Relaxed structures from a DFT study of interstitial O in amorphous Ga2O3

They can include metastable forms and reference structures, such as a clean host or a free molecule. Learned potentials proposed many of the starting structures, and made any amorphous part.

A periodic cell (Ga72O109), relaxed in r2SCAN:
181
Lattice="12.7443 0 0 0 12.7443 0 0 0 12.7443" pbc="T T T"
O 3.422 11.157 0.248
Ga 7.874 12.07 0.235
O 4.316 3.731 0.577
O 10.807 3.988 0.585
O 8.901 10.513 0.646
O 0.891 12.339 0.594
O 1.968 5.628 0.715
O 9.775 7.731 0.685
Ga 1.678 10.656 0.666
O 0.511 2.215 0.818
O 1.1 3.552 0.75
Ga 8.022 7.112 0.763
O 6.217 11.318 0.756
Ga 11.759 12.263 0.79
O 7.781 5.333 0.889
O 5.18 6.328 0.919
Ga 8.735 3.718 1.022
Ga 5.971 4.557 1.139
Ga 2.037 1.071 1.22
Ga 5.974 9.528 1.157
O 12.667 7.533 1.321
O 6.964 3.008 1.455
O 8.246 0.507 1.588
Ga 11.577 2.718 1.648
Ga 2.797 4.104 1.603
Ga 4.534 11.836 1.638
O 11.033 0.947 1.67
O 11.507 10.636 1.658
O 7.056 8.27 1.881
Ga 10.958 7.316 1.99
Ga 1.53 6.792 2.101
O 3.143 7.741 2.094
O 5.186 0.674 2.24
O 1.511 9.911 2.345
Ga 6.848 1.47 2.404
O 2.724 2.437 2.427
Ga 9.666 10.358 2.358
O 4.715 10.179 2.494
O 9.492 3.056 2.573
O 2.77 12.661 2.623
Ga 4.57 6.535 2.724
Ga 9.508 1.039 3.019
O 5.703 5.014 3.014
Ga 3.167 9.319 3.027
O 3.062 5.314 3.062
O 10.636 8.819 3.11
O 12.092 3.683 3.159
O 10.444 6.104 3.16
Ga 12.536 10.094 3.151
Ga 3.992 1.526 3.402
Ga 10.356 4.37 3.581
O 8.071 10.102 3.554
O 9.955 11.873 3.577
O 0.084 11.82 3.748
Ga 6.995 8.585 3.849
O 0.909 6.625 3.891
O 5.304 7.779 3.949
O 7.816 1.172 3.962
O 5.547 2.267 4.215
Ga 1.703 12.67 4.245
O 8.265 7.292 4.314
O 10.683 1.622 4.371
Ga 0.047 2.835 4.622
Ga 5.621 4.065 4.563
Ga 11.598 0.107 4.669
Ga 9.929 8.05 4.695
Ga 2.223 5.468 4.77
O 3.008 9.096 4.778
O 12.633 9.318 4.865
Ga 8.918 11.114 4.946
O 0.469 1.125 5.044
O 3.08 1.284 5.009
O 1.684 3.685 5.024
O 9.324 4.477 5.117
Ga 6.736 0.967 5.426
Ga 0.075 7.376 5.392
O 2.556 11.582 5.429
Ga 8.132 5.872 5.555
O 9.903 9.693 5.579
O 3.316 6.692 5.7
Ga 4.501 8.229 5.682
O 4.2 4.228 5.789
O 6.618 4.946 5.819
O 11.028 7.046 5.823
O 6.359 9.366 5.8
O 5.359 12.401 5.798
O 11.896 3.693 6.003
O 7.863 12.116 6.025
Ga 1.971 9.926 6.144
Ga 2.996 2.861 6.169
O 10.937 11.993 6.214
Ga 3.654 0.045 6.431
Ga 11.611 10.176 6.352
Ga 10.147 3.61 6.549
O 1.002 5.832 6.451
Ga 6.447 11.065 6.597
O 1.027 8.256 6.806
O 6.901 2.028 6.919
O 8.48 7.134 6.892
O 5.596 7.205 6.895
Ga 5.083 5.404 7.083
O 0.518 10.812 7.113
O 9.768 1.984 7.227
Ga 0.433 4.27 7.209
O 3.46 9.268 7.204
O 3.996 1.711 7.321
Ga 2.392 6.928 7.321
Ga 7.077 8.29 7.354
Ga 10.701 0.384 7.666
O 1.988 3.366 7.701
Ga 10.207 6.918 7.695
O 9.661 4.952 7.753
O 11.171 8.982 7.758
O 8.137 9.961 7.909
O 2.817 12.025 8.012
Ga 8.145 1.5 8.217
O 3.568 5.755 8.209
O 12.42 0.77 8.268
Ga 5.434 2.311 8.275
O 5.663 10.908 8.27
O 5.702 4.161 8.421
Ga 0.925 12.077 8.401
Ga 0.031 8.15 8.454
Ga 3.86 10.528 8.5
O 11.877 6.522 8.563
O 12.229 3.82 8.704
O 9.224 0.095 8.773
Ga 9.787 9.705 8.925
O 1.821 7.354 9.104
O 6.408 0.975 9.153
O 6.615 8.35 9.236
Ga 8.887 4.466 9.343
O 9.528 7.77 9.302
O 10.965 11.186 9.376
Ga 2.568 3.164 9.461
Ga 7.068 10.159 9.526
Ga 12.467 2.185 9.649
O 8.165 2.802 9.568
O 0.433 9.359 9.748
O 7.568 5.64 9.843
O 1.5 1.763 10.018
O 4.203 2.579 10.039
Ga 11.882 5.279 9.971
Ga 3.104 6.161 9.983
Ga 7.922 7.401 10.128
O 3.519 9.678 10.103
Ga 5.956 4.783 10.157
O 1.007 11.864 10.287
Ga 5.648 0.033 10.482
Ga 2 8.74 10.532
O 8.754 10.112 10.5
O 3.899 12.223 10.518
Ga 10.008 12.668 10.529
O 10.931 1.684 10.563
O 2.209 4.636 10.561
O 10.183 4.818 10.565
O 4.858 6.123 10.736
Ga 12.183 10.672 10.722
Ga 2.315 0.346 10.93
O 6.148 11.031 10.881
O 12.475 3.753 11.142
Ga 7.499 2.117 11.289
O 8.359 0.212 11.416
O 12.706 6.386 11.38
O 6.235 3.627 11.53
O 2.775 7.342 11.489
Ga 4.429 10.508 11.5
Ga 10.634 3.286 11.602
O 11.207 9.149 11.595
O 11.217 11.925 11.823
O 5.944 1.147 11.938
Ga 4.596 2.503 11.929
O 7.862 7.978 11.868
Ga 0.979 4.861 12.027
Ga 9.39 9.226 12.073
O 8.905 2.815 12.194
Ga 4.443 7.188 12.244
O 1.09 9.428 12.172
Ga 12.496 8.016 12.256
O 3.013 1.318 12.398
O 5.019 8.94 12.439

A periodic cell (Ga72O109), relaxed in HSE06:
181
Lattice="12.7443 0 0 0 12.7443 0 0 0 12.7443" pbc="T T T"
Ga 7.89 12.06 0.23
O 3.436 11.157 0.252
O 4.32 3.742 0.559
O 10.79 3.941 0.584
O 8.913 10.505 0.649
O 0.897 12.331 0.61
O 1.108 3.53 0.743
O 1.952 5.624 0.721
O 9.774 7.718 0.683
Ga 1.691 10.655 0.669
O 0.53 2.231 0.837
Ga 8.031 7.089 0.751
O 6.236 11.302 0.755
Ga 11.768 12.249 0.799
O 7.766 5.316 0.886
O 5.16 6.327 0.926
Ga 8.711 3.689 1.006
Ga 5.976 9.514 1.149
Ga 2.047 1.069 1.219
Ga 5.959 4.56 1.165
O 12.658 7.527 1.33
O 6.94 3.003 1.457
O 8.241 0.509 1.574
Ga 11.572 2.689 1.646
Ga 2.8 4.108 1.591
Ga 4.562 11.824 1.629
O 11.039 0.926 1.682
O 11.514 10.63 1.677
O 7.057 8.25 1.861
Ga 10.949 7.308 1.996
Ga 1.522 6.789 2.102
O 3.127 7.742 2.121
O 5.18 0.656 2.258
Ga 6.837 1.456 2.387
O 2.747 2.442 2.41
O 1.525 9.926 2.354
Ga 9.671 10.342 2.36
O 4.717 10.168 2.477
O 9.459 3.04 2.564
O 2.759 12.68 2.638
Ga 4.555 6.537 2.725
Ga 9.483 1.022 3.017
O 5.685 5.017 3.023
Ga 3.172 9.323 3.039
O 3.052 5.32 3.056
O 10.428 6.068 3.122
O 10.611 8.801 3.111
O 12.064 3.654 3.16
Ga 12.553 10.107 3.158
Ga 3.982 1.522 3.409
Ga 10.328 4.346 3.558
O 8.061 10.07 3.551
O 9.927 11.855 3.566
Ga 7.003 8.548 3.816
O 0.075 11.822 3.766
O 7.779 1.141 3.947
O 0.906 6.632 3.897
O 5.307 7.779 3.942
O 5.529 2.27 4.227
Ga 1.691 12.681 4.243
O 8.274 7.286 4.326
O 10.626 1.603 4.373
Ga 0.085 2.878 4.619
Ga 5.625 4.064 4.569
Ga 11.588 0.126 4.657
Ga 9.921 8.076 4.712
Ga 2.227 5.494 4.767
O 3.046 9.143 4.795
O 12.611 9.318 4.858
Ga 8.89 11.1 4.926
O 0.454 1.154 4.986
O 3.07 1.305 5.021
O 1.707 3.713 5.028
O 9.339 4.477 5.118
Ga 6.719 0.955 5.422
Ga 0.075 7.391 5.394
O 2.528 11.61 5.447
Ga 8.144 5.865 5.561
O 9.901 9.715 5.583
O 3.303 6.722 5.693
Ga 4.518 8.238 5.685
O 4.209 4.25 5.793
O 6.635 4.934 5.817
O 11.028 7.063 5.82
O 6.34 9.361 5.825
O 5.341 12.399 5.803
O 11.922 3.684 6.015
O 7.838 12.094 6.008
Ga 3.016 2.879 6.176
Ga 1.994 9.944 6.169
O 10.97 12.01 6.215
Ga 11.618 10.19 6.35
Ga 3.643 0.061 6.433
Ga 10.169 3.62 6.542
O 1.003 5.843 6.459
Ga 6.423 11.061 6.598
O 1.029 8.268 6.801
O 6.895 1.987 6.933
O 8.484 7.133 6.891
O 5.603 7.193 6.885
Ga 5.091 5.403 7.089
O 0.526 10.804 7.132
O 9.78 2 7.218
Ga 0.449 4.28 7.217
O 3.465 9.287 7.222
O 4.008 1.721 7.321
Ga 2.392 6.938 7.318
Ga 7.078 8.287 7.35
Ga 10.712 0.407 7.649
O 2 3.373 7.703
O 9.681 4.961 7.745
Ga 10.216 6.923 7.691
O 11.175 8.999 7.756
O 8.133 9.957 7.918
O 2.816 12.036 8.015
Ga 8.165 1.514 8.211
O 3.573 5.774 8.204
O 12.421 0.772 8.277
Ga 5.437 2.307 8.292
O 5.663 10.927 8.281
O 5.695 4.158 8.422
Ga 0.925 12.082 8.405
Ga 0.033 8.166 8.451
Ga 3.861 10.547 8.515
O 11.879 6.539 8.572
O 12.255 3.835 8.715
O 9.248 0.117 8.765
Ga 9.778 9.702 8.924
O 1.827 7.367 9.098
O 6.431 1.018 9.215
O 6.619 8.345 9.227
Ga 8.899 4.481 9.331
O 9.531 7.772 9.289
O 10.944 11.178 9.402
O 8.19 2.817 9.546
Ga 2.562 3.165 9.467
Ga 7.064 10.151 9.526
Ga 12.468 2.196 9.654
O 7.575 5.645 9.829
O 0.42 9.345 9.775
O 1.494 1.767 10.02
O 4.188 2.569 10.038
Ga 11.887 5.292 9.978
Ga 3.105 6.162 9.975
Ga 5.968 4.788 10.149
Ga 7.93 7.405 10.117
O 3.505 9.692 10.11
O 1.007 11.865 10.285
Ga 5.643 0.029 10.493
Ga 2 8.736 10.536
O 8.741 10.077 10.503
O 3.897 12.222 10.515
Ga 10.021 12.674 10.526
O 10.939 1.688 10.565
O 2.204 4.642 10.554
O 10.19 4.819 10.557
O 4.86 6.114 10.732
Ga 12.174 10.67 10.727
Ga 2.317 0.35 10.921
O 6.138 11.026 10.876
O 12.469 3.765 11.148
Ga 7.489 2.105 11.246
O 8.37 0.197 11.411
O 12.709 6.391 11.388
O 6.231 3.601 11.486
O 2.789 7.339 11.476
Ga 4.429 10.501 11.502
Ga 10.622 3.285 11.594
O 11.212 9.153 11.621
O 11.232 11.933 11.829
O 5.943 1.141 11.945
Ga 4.605 2.501 11.921
O 7.875 7.952 11.861
Ga 0.979 4.861 12.028
Ga 9.392 9.213 12.077
O 8.882 2.815 12.166
Ga 4.452 7.179 12.233
O 1.11 9.411 12.19
Ga 12.502 8.018 12.268
O 3.011 1.31 12.393
O 5.021 8.932 12.434

A periodic cell (Ga72O109, charge -1, net moment 1 μB), relaxed in r2SCAN:
181
Lattice="12.7443 0 0 0 12.7443 0 0 0 12.7443" pbc="T T T"
O 3.444 11.111 0.204
Ga 7.906 12.082 0.263
O 4.198 3.772 0.507
O 0.946 12.436 0.528
O 8.928 10.518 0.641
Ga 1.687 10.719 0.636
O 10.917 3.981 0.664
O 9.77 7.715 0.664
O 6.241 11.321 0.706
O 1.085 2.856 0.82
O 1.658 5.405 0.789
Ga 8.014 7.096 0.768
Ga 11.818 12.384 0.784
O 7.764 5.326 0.943
O 5.165 6.313 0.882
Ga 8.736 3.724 1.106
Ga 5.921 4.508 1.062
Ga 5.986 9.532 1.099
Ga 2.011 1.18 1.318
O 12.676 7.531 1.291
O 6.939 2.97 1.432
O 8.399 0.54 1.574
O 11.235 1.185 1.569
Ga 12.114 2.886 1.562
Ga 2.642 3.99 1.562
Ga 4.524 11.84 1.635
O 11.551 10.756 1.658
O 7.058 8.283 1.859
Ga 10.971 7.343 1.965
O 3.089 7.707 2.025
Ga 1.496 6.726 2.124
O 5.404 0.558 2.325
O 1.509 9.963 2.308
Ga 9.709 10.431 2.348
O 4.73 10.131 2.432
Ga 6.994 1.463 2.451
O 3.008 2.452 2.498
O 2.98 12.619 2.553
O 9.388 3.129 2.694
Ga 4.513 6.491 2.68
Ga 3.157 9.309 2.949
Ga 9.694 1.157 2.96
O 0.971 1.472 3.027
O 5.579 4.934 2.958
O 2.916 5.323 2.988
O 10.679 8.871 3.064
O 12.147 3.779 3.205
O 10.435 6.174 3.175
Ga 12.557 10.156 3.154
Ga 4.147 1.361 3.435
O 8.094 10.128 3.526
Ga 10.42 4.407 3.565
O 10.005 11.925 3.574
Ga 6.976 8.614 3.822
O 0.095 11.841 3.838
O 0.843 6.617 3.899
O 5.286 7.738 3.898
O 7.977 1.169 3.994
Ga 1.661 0.089 4.28
O 10.898 1.638 4.323
O 5.651 2.215 4.269
O 8.251 7.321 4.297
Ga 5.614 4.027 4.533
Ga 0.015 2.634 4.582
Ga 9.936 8.053 4.625
Ga 2.14 5.417 4.747
O 2.98 9.07 4.703
Ga 11.657 0.084 4.843
O 12.662 9.337 4.864
Ga 8.942 11.148 4.914
O 3.114 1.276 4.994
O 1.635 3.634 5.077
O 9.377 4.527 5.129
Ga 6.812 0.978 5.414
Ga 0.048 7.367 5.402
O 2.549 11.593 5.361
O 0.444 1.036 5.513
Ga 8.135 5.876 5.512
O 9.915 9.694 5.528
O 3.273 6.647 5.646
Ga 4.452 8.182 5.61
O 6.37 9.354 5.734
O 4.212 4.186 5.776
O 6.61 4.959 5.757
O 10.999 7.073 5.818
O 5.373 12.415 5.764
O 11.886 3.64 5.979
O 7.867 12.102 6.024
Ga 1.931 9.941 6.05
Ga 2.992 2.831 6.16
O 10.85 11.966 6.286
Ga 3.652 0.013 6.404
Ga 11.592 10.16 6.355
O 0.974 5.808 6.452
Ga 6.427 11.054 6.534
Ga 10.159 3.619 6.56
O 5.566 7.205 6.846
O 1.005 8.244 6.8
O 6.942 2.048 6.914
O 8.446 7.098 6.894
Ga 5.081 5.391 7.046
Ga 0.453 4.182 7.137
O 3.421 9.235 7.124
O 0.501 10.811 7.102
O 9.766 1.984 7.247
O 3.994 1.681 7.317
Ga 2.372 6.912 7.285
Ga 7.055 8.28 7.316
Ga 10.696 0.386 7.725
O 2.014 3.343 7.714
Ga 10.178 6.914 7.684
O 9.67 4.934 7.798
O 11.152 8.985 7.763
O 8.139 9.941 7.895
O 2.819 11.984 7.981
Ga 5.449 2.304 8.22
O 3.567 5.754 8.168
O 5.642 10.834 8.199
Ga 8.136 1.504 8.253
O 12.399 0.744 8.361
O 5.71 4.159 8.403
Ga 0.02 8.15 8.445
Ga 3.84 10.464 8.434
Ga 0.938 12.072 8.391
O 11.856 6.531 8.536
O 12.283 3.812 8.71
O 9.223 0.119 8.834
Ga 9.776 9.7 8.937
O 6.381 0.927 9.078
O 1.835 7.353 9.09
O 6.601 8.329 9.205
O 9.514 7.756 9.3
Ga 8.887 4.449 9.385
O 10.946 11.179 9.401
Ga 2.579 3.135 9.464
Ga 7.052 10.145 9.486
O 8.116 2.799 9.622
Ga 12.48 2.184 9.681
O 0.415 9.334 9.758
Ga 11.867 5.277 9.917
O 7.562 5.619 9.873
Ga 3.111 6.162 9.941
O 4.233 2.617 10.042
O 1.511 1.756 10.076
Ga 7.901 7.391 10.117
O 3.512 9.652 10.064
Ga 5.941 4.754 10.158
O 1.019 11.841 10.285
Ga 5.631 0.055 10.456
O 2.227 4.637 10.542
Ga 1.995 8.724 10.535
O 8.725 10.084 10.499
O 3.884 12.234 10.505
O 10.94 1.725 10.617
O 10.207 4.803 10.586
Ga 10.02 12.708 10.576
O 4.861 6.141 10.683
Ga 12.184 10.681 10.728
O 6.135 11.044 10.816
Ga 2.298 0.321 11.013
O 12.5 3.764 11.174
O 12.706 6.426 11.308
Ga 7.505 2.159 11.378
Ga 4.426 10.513 11.447
O 8.373 0.255 11.457
O 2.751 7.301 11.509
O 6.214 3.686 11.614
O 11.198 9.168 11.608
Ga 10.664 3.311 11.691
O 11.242 11.961 11.837
O 5.945 1.176 11.901
Ga 4.543 2.479 11.939
Ga 0.966 4.91 11.933
O 7.848 7.955 11.864
Ga 9.374 9.214 12.072
O 8.917 2.898 12.24
Ga 4.462 7.194 12.202
Ga 12.501 8.037 12.236
O 1.09 9.454 12.161
O 5.05 8.934 12.368
O 3.072 1.265 12.452

A periodic cell (Ga72O109, charge -1, net moment 1 μB), relaxed in HSE06:
181
Lattice="12.7443 0 0 0 12.7443 0 0 0 12.7443" pbc="T T T"
O 3.457 11.111 0.205
Ga 7.915 12.076 0.267
O 4.204 3.772 0.494
O 0.953 12.423 0.546
O 8.94 10.515 0.645
Ga 1.703 10.716 0.636
O 10.913 3.948 0.668
O 9.764 7.707 0.666
O 6.251 11.312 0.71
O 1.083 2.834 0.83
O 1.653 5.388 0.788
Ga 8.014 7.084 0.765
Ga 11.829 12.373 0.795
O 7.746 5.318 0.947
O 5.143 6.311 0.888
Ga 8.711 3.708 1.099
Ga 5.904 4.509 1.091
Ga 5.981 9.527 1.097
Ga 2.029 1.173 1.303
O 12.666 7.514 1.293
O 6.922 2.968 1.44
O 8.395 0.541 1.574
O 11.242 1.166 1.585
Ga 12.115 2.866 1.562
Ga 2.646 3.973 1.554
Ga 4.53 11.834 1.643
O 11.557 10.752 1.681
O 7.054 8.275 1.849
Ga 10.96 7.337 1.97
Ga 1.486 6.707 2.126
O 3.069 7.7 2.052
O 5.406 0.546 2.342
O 1.521 9.968 2.311
Ga 6.99 1.455 2.448
O 4.724 10.121 2.422
Ga 9.714 10.417 2.352
O 3 2.441 2.491
O 2.986 12.621 2.552
O 9.371 3.117 2.684
Ga 4.494 6.49 2.683
Ga 9.687 1.151 2.961
O 0.968 1.462 3.023
O 5.558 4.937 2.968
O 2.899 5.316 2.984
Ga 3.157 9.304 2.959
O 10.42 6.143 3.144
O 10.654 8.854 3.065
O 12.132 3.754 3.21
Ga 12.58 10.176 3.161
Ga 4.142 1.369 3.427
Ga 10.406 4.39 3.546
O 8.091 10.109 3.526
O 9.993 11.917 3.571
Ga 6.976 8.597 3.81
O 0.103 11.855 3.846
O 0.834 6.617 3.902
O 5.283 7.738 3.892
O 7.962 1.159 3.991
Ga 1.665 0.097 4.296
O 10.884 1.632 4.326
O 5.643 2.217 4.272
O 8.255 7.323 4.307
Ga 5.614 4.025 4.539
Ga 0.004 2.649 4.603
Ga 9.925 8.081 4.641
Ga 2.128 5.425 4.745
O 3.001 9.099 4.716
Ga 11.658 0.092 4.841
O 12.642 9.342 4.856
Ga 8.927 11.144 4.9
O 3.115 1.283 4.995
O 1.632 3.645 5.086
O 9.384 4.526 5.125
Ga 6.805 0.971 5.413
Ga 0.044 7.383 5.398
O 2.546 11.607 5.377
O 0.44 1.05 5.505
Ga 8.142 5.872 5.508
O 9.915 9.716 5.534
O 3.256 6.66 5.636
Ga 4.457 8.178 5.609
O 6.366 9.347 5.744
O 4.216 4.195 5.778
O 6.618 4.955 5.751
O 10.996 7.092 5.814
O 5.371 12.413 5.775
O 11.891 3.64 6
O 7.855 12.087 6.011
Ga 1.953 9.953 6.074
Ga 2.997 2.841 6.16
O 10.875 11.979 6.292
Ga 3.657 0.023 6.408
Ga 11.598 10.17 6.356
O 0.97 5.816 6.458
Ga 6.42 11.047 6.534
Ga 10.16 3.627 6.557
O 5.567 7.197 6.834
O 1.001 8.252 6.794
O 6.939 2.026 6.92
O 8.448 7.095 6.888
Ga 5.084 5.389 7.046
Ga 0.463 4.19 7.145
O 3.424 9.242 7.136
O 0.511 10.808 7.11
O 9.766 1.995 7.24
O 4 1.689 7.31
Ga 2.366 6.918 7.278
Ga 7.056 8.275 7.309
Ga 10.702 0.409 7.716
O 2.023 3.351 7.714
Ga 10.182 6.913 7.68
O 9.68 4.938 7.797
O 11.158 9.002 7.765
O 8.136 9.936 7.902
O 2.822 11.987 7.981
Ga 5.449 2.301 8.227
O 3.572 5.774 8.159
O 5.642 10.833 8.2
Ga 8.143 1.509 8.252
O 12.399 0.744 8.369
O 5.702 4.158 8.402
Ga 0.019 8.161 8.443
Ga 3.842 10.472 8.444
Ga 0.94 12.076 8.393
O 11.855 6.544 8.542
O 12.304 3.823 8.72
O 9.246 0.142 8.836
Ga 9.769 9.697 8.938
O 6.39 0.945 9.099
O 1.842 7.366 9.081
O 6.608 8.319 9.194
O 9.517 7.756 9.286
Ga 8.896 4.455 9.382
O 10.926 11.172 9.429
Ga 2.576 3.141 9.464
Ga 7.047 10.132 9.485
O 8.132 2.805 9.611
Ga 12.482 2.193 9.685
O 0.407 9.324 9.778
Ga 11.87 5.286 9.92
O 7.572 5.622 9.863
Ga 3.12 6.172 9.929
O 4.222 2.606 10.035
O 1.509 1.764 10.072
Ga 5.953 4.761 10.149
Ga 7.911 7.394 10.11
O 3.502 9.664 10.07
O 1.021 11.845 10.281
Ga 5.634 0.051 10.459
O 2.233 4.65 10.53
Ga 1.995 8.723 10.536
O 8.711 10.049 10.501
O 3.89 12.233 10.502
O 10.954 1.734 10.627
O 10.214 4.801 10.58
Ga 10.034 12.716 10.582
O 4.866 6.138 10.678
Ga 12.178 10.681 10.732
O 6.129 11.039 10.807
Ga 2.309 0.329 10.992
O 12.504 3.787 11.179
O 12.713 6.443 11.304
Ga 7.505 2.159 11.357
Ga 4.429 10.511 11.449
O 8.387 0.247 11.463
O 2.766 7.301 11.495
O 6.214 3.667 11.578
O 11.201 9.174 11.632
Ga 10.665 3.317 11.693
O 11.26 11.97 11.843
O 5.952 1.175 11.895
Ga 4.556 2.483 11.926
Ga 0.976 4.936 11.918
O 7.858 7.931 11.861
Ga 9.374 9.204 12.079
O 8.907 2.906 12.228
Ga 4.471 7.187 12.192
Ga 12.505 8.044 12.246
O 1.106 9.443 12.172
O 3.073 1.266 12.434
O 5.051 8.929 12.366

A periodic cell (Ga72O109, charge -2), relaxed in r2SCAN:
181
Lattice="12.7443 0 0 0 12.7443 0 0 0 12.7443" pbc="T T T"
O 3.43 11.114 0.216
Ga 7.885 12.077 0.251
O 4.261 3.917 0.387
O 0.953 12.464 0.454
O 8.915 10.512 0.637
Ga 1.66 10.736 0.628
O 1.081 3.031 0.742
O 10.931 3.918 0.662
O 9.753 7.72 0.691
O 6.221 11.324 0.709
O 1.767 5.476 0.798
Ga 7.994 7.106 0.782
Ga 11.827 12.386 0.764
O 7.775 5.323 0.918
O 5.21 6.375 0.912
Ga 8.744 3.704 1.086
Ga 5.947 4.545 1.093
Ga 5.967 9.543 1.125
O 12.68 7.535 1.311
Ga 2.008 1.315 1.395
O 6.923 2.976 1.424
O 11.14 1.176 1.471
O 8.367 0.539 1.558
Ga 12.137 2.807 1.605
Ga 2.796 4.098 1.575
Ga 4.496 11.861 1.644
O 11.557 10.762 1.651
O 7.046 8.293 1.881
Ga 10.973 7.347 1.971
O 3.1 7.746 2.042
Ga 1.512 6.756 2.135
O 1.491 9.991 2.31
Ga 9.705 10.439 2.337
O 5.415 0.516 2.394
Ga 6.981 1.467 2.444
O 3.209 2.529 2.356
O 4.711 10.156 2.451
O 2.948 12.67 2.544
O 9.357 3.137 2.695
Ga 4.548 6.549 2.704
Ga 9.679 1.139 2.934
O 0.804 1.47 2.899
O 5.629 4.98 2.972
O 3.001 5.372 3.036
Ga 3.133 9.345 2.964
O 10.689 8.883 3.067
O 12.133 3.813 3.183
O 10.434 6.188 3.192
Ga 12.527 10.129 3.163
Ga 4.155 1.42 3.419
O 8.086 10.125 3.536
O 9.976 11.919 3.546
Ga 10.41 4.405 3.555
O 0.872 6.613 3.913
O 5.29 7.764 3.948
Ga 6.983 8.622 3.856
O 0.059 11.758 3.932
O 7.965 1.161 3.984
Ga 1.604 0.13 4.145
O 10.871 1.632 4.287
O 5.663 2.246 4.278
O 8.258 7.325 4.318
Ga 0.084 2.618 4.465
Ga 5.624 4.054 4.541
Ga 9.955 8.044 4.634
O 2.95 9.057 4.71
Ga 11.67 0.118 4.844
Ga 2.173 5.43 4.763
O 3.095 1.311 4.944
O 12.654 9.284 4.877
Ga 8.947 11.152 4.913
O 1.656 3.652 5.046
O 9.374 4.525 5.126
O 2.512 11.627 5.293
Ga 6.799 0.978 5.401
Ga 0.065 7.361 5.422
O 0.465 1.06 5.47
Ga 8.147 5.876 5.533
O 9.92 9.693 5.525
O 3.276 6.655 5.712
Ga 4.431 8.208 5.661
O 5.36 12.41 5.744
O 4.207 4.209 5.773
O 6.606 4.985 5.773
O 11.007 7.056 5.835
O 6.376 9.357 5.765
O 11.901 3.6 5.93
Ga 1.938 9.982 6.043
O 7.861 12.1 6.02
Ga 2.997 2.834 6.14
Ga 3.615 0.021 6.331
Ga 11.603 10.162 6.344
O 10.848 11.968 6.271
Ga 10.185 3.605 6.538
O 0.962 5.783 6.469
Ga 6.415 11.067 6.535
O 1.032 8.228 6.83
O 6.93 2.023 6.918
O 8.448 7.097 6.917
O 5.547 7.218 6.896
Ga 0.442 4.131 7.11
Ga 5.06 5.401 7.064
O 3.451 9.323 7.103
O 0.507 10.808 7.106
O 9.769 1.975 7.23
O 4.01 1.675 7.268
Ga 2.339 6.845 7.336
Ga 7.057 8.283 7.336
Ga 10.689 0.378 7.713
O 2.008 3.311 7.701
Ga 10.192 6.893 7.699
O 9.688 4.924 7.779
O 11.16 8.982 7.757
O 8.146 9.938 7.909
O 2.812 12.013 7.952
Ga 8.14 1.497 8.237
Ga 5.429 2.296 8.23
O 3.544 5.7 8.223
O 5.658 10.871 8.215
O 12.392 0.735 8.344
O 5.718 4.154 8.386
Ga 0.016 8.144 8.448
Ga 3.848 10.523 8.445
Ga 0.943 12.08 8.398
O 11.857 6.528 8.588
O 12.286 3.802 8.699
O 9.21 0.093 8.809
Ga 9.779 9.688 8.934
O 6.384 0.957 9.123
O 1.827 7.316 9.129
O 6.605 8.342 9.227
O 9.521 7.756 9.306
Ga 8.918 4.444 9.378
O 10.947 11.158 9.401
Ga 2.555 3.106 9.465
Ga 7.058 10.161 9.5
O 8.164 2.789 9.595
Ga 12.461 2.168 9.678
O 7.582 5.622 9.847
O 0.425 9.318 9.762
O 4.219 2.587 10.012
Ga 11.916 5.25 9.966
Ga 3.068 6.101 10.014
O 1.492 1.717 10.066
Ga 5.957 4.762 10.131
Ga 7.909 7.392 10.122
O 3.517 9.666 10.055
O 1.008 11.824 10.288
Ga 5.591 0.067 10.471
Ga 2.013 8.722 10.535
O 8.734 10.083 10.51
O 3.846 12.239 10.531
O 10.914 1.672 10.594
O 2.197 4.564 10.607
O 10.225 4.777 10.592
Ga 10.01 12.666 10.56
O 4.856 6.114 10.702
Ga 12.187 10.652 10.735
O 6.12 11.057 10.819
Ga 2.251 0.319 11.093
O 12.472 3.666 11.144
Ga 7.499 2.131 11.329
O 8.359 0.232 11.436
O 12.726 6.296 11.405
O 6.247 3.634 11.521
O 2.775 7.316 11.518
Ga 4.418 10.517 11.46
O 11.215 9.11 11.61
Ga 10.65 3.255 11.692
O 11.221 11.912 11.833
O 5.929 1.165 11.927
Ga 4.554 2.508 11.923
O 7.852 7.949 11.87
Ga 0.953 4.647 12.102
Ga 9.391 9.203 12.079
O 8.898 2.87 12.226
Ga 4.478 7.195 12.208
Ga 12.532 7.963 12.226
O 1.095 9.432 12.166
O 5.053 8.945 12.377
O 3.05 1.33 12.472
